Relaxed surfaces of CoC3La3 (P4/mmm)

Miller indices refer to the conventional cell with roughly a = 3.8 Å, c = 9.0 Å. A slab's termination, or an adsorbate's site, needn't be the most stable one. Unless it was free, the lattice is the bulk crystal's, which may come from another functional.

A (102) slab (12 C, 4 Co and 12 La atoms), relaxed in PBEsol with the first 11 atoms held:
28
Lattice="3.804 0 0 0 11.7966 0 0 0 26.9387" pbc="T T F"
La 1.902 7.025 11.876
Co 0 4.437 12.181
La 0 10.335 12.181
La 1.902 1.849 12.485
C 0 5.768 13.304
C 1.902 9.108 13.634
C 0 0.652 13.964
La 1.902 4.572 14.783
Co 0 1.984 15.088
La 0 7.882 15.088
La 1.902 11.192 15.392
C 0 5.766 8.38
La 1.902 9.25 8.927
Co 0 7.195 9.235
La 0 0.884 9.477
La 1.902 4.709 9.555
C 1.902 2.385 10.053
C 1.902 11.107 10.447
C 0 8.329 10.568
C 0 2.996 10.939
C 0 3.37 16.291
C 1.902 6.524 16.805
C 0 9.539 17.031
La 1.902 2.018 17.619
Co 0 11.23 17.658
La 0 5.385 17.844
La 1.902 8.698 18.246
C 0 0.762 18.628

A (103) slab (30 C, 10 Co and 30 La atoms), relaxed in PBEsol with the first 24 atoms held:
70
Lattice="3.804 0 0 0 29.0867 0 0 0 27.4304" pbc="T T F"
La 1.902 8.186 11.576
La 1.902 22.729 11.576
C 0 1.524 12.348
C 0 16.067 12.348
La 0 11.368 12.536
La 0 25.911 12.536
C 0 6.669 12.724
C 0 21.212 12.724
La 1.902 0.007 13.496
La 1.902 14.55 13.496
Co 0 2.604 13.715
C 1.902 9.876 13.715
Co 0 17.147 13.715
C 1.902 24.419 13.715
La 1.902 5.201 13.934
La 1.902 19.744 13.934
C 0 13.082 14.706
C 0 27.626 14.706
La 0 8.383 14.894
La 0 22.926 14.894
C 0 3.684 15.082
C 0 18.227 15.082
La 1.902 11.565 15.854
La 1.902 26.109 15.854
La 0 2.47 8.179
La 1.902 24.031 8.218
La 1.902 9.836 8.345
La 1.902 5.825 8.717
La 1.902 20.083 8.903
C 1.902 1.462 9.225
La 0 13.291 9.433
Co 0 22.361 9.522
Co 0 7.803 9.595
C 0 25.426 9.65
C 0 10.909 9.81
C 0 4.541 9.901
C 0 24.144 9.923
C 0 9.581 10.038
C 0 18.913 10.144
La 0 28.571 10.257
C 1.902 14.304 10.829
La 1.902 17.03 11.026
Co 0 5.86 11.129
Co 0 20.333 11.165
La 1.902 2.957 11.256
C 1.902 13.077 11.327
C 1.902 27.662 11.672
C 1.902 6.632 15.758
C 1.902 21.218 16.104
La 1.902 2.251 16.174
Co 0 13.962 16.266
Co 0 28.435 16.301
La 1.902 17.264 16.404
C 1.902 19.991 16.601
La 0 5.724 17.174
C 0 15.381 17.287
C 0 24.713 17.392
C 0 0.667 17.529
C 0 10.151 17.508
C 0 23.386 17.62
C 0 8.869 17.78
Co 0 26.491 17.836
Co 0 11.934 17.909
La 0 21.003 17.997
C 1.902 3.746 18.205
La 1.902 14.212 18.527
La 1.902 28.469 18.713
La 1.902 24.458 19.085
La 1.902 10.263 19.213
La 0 2.738 19.251
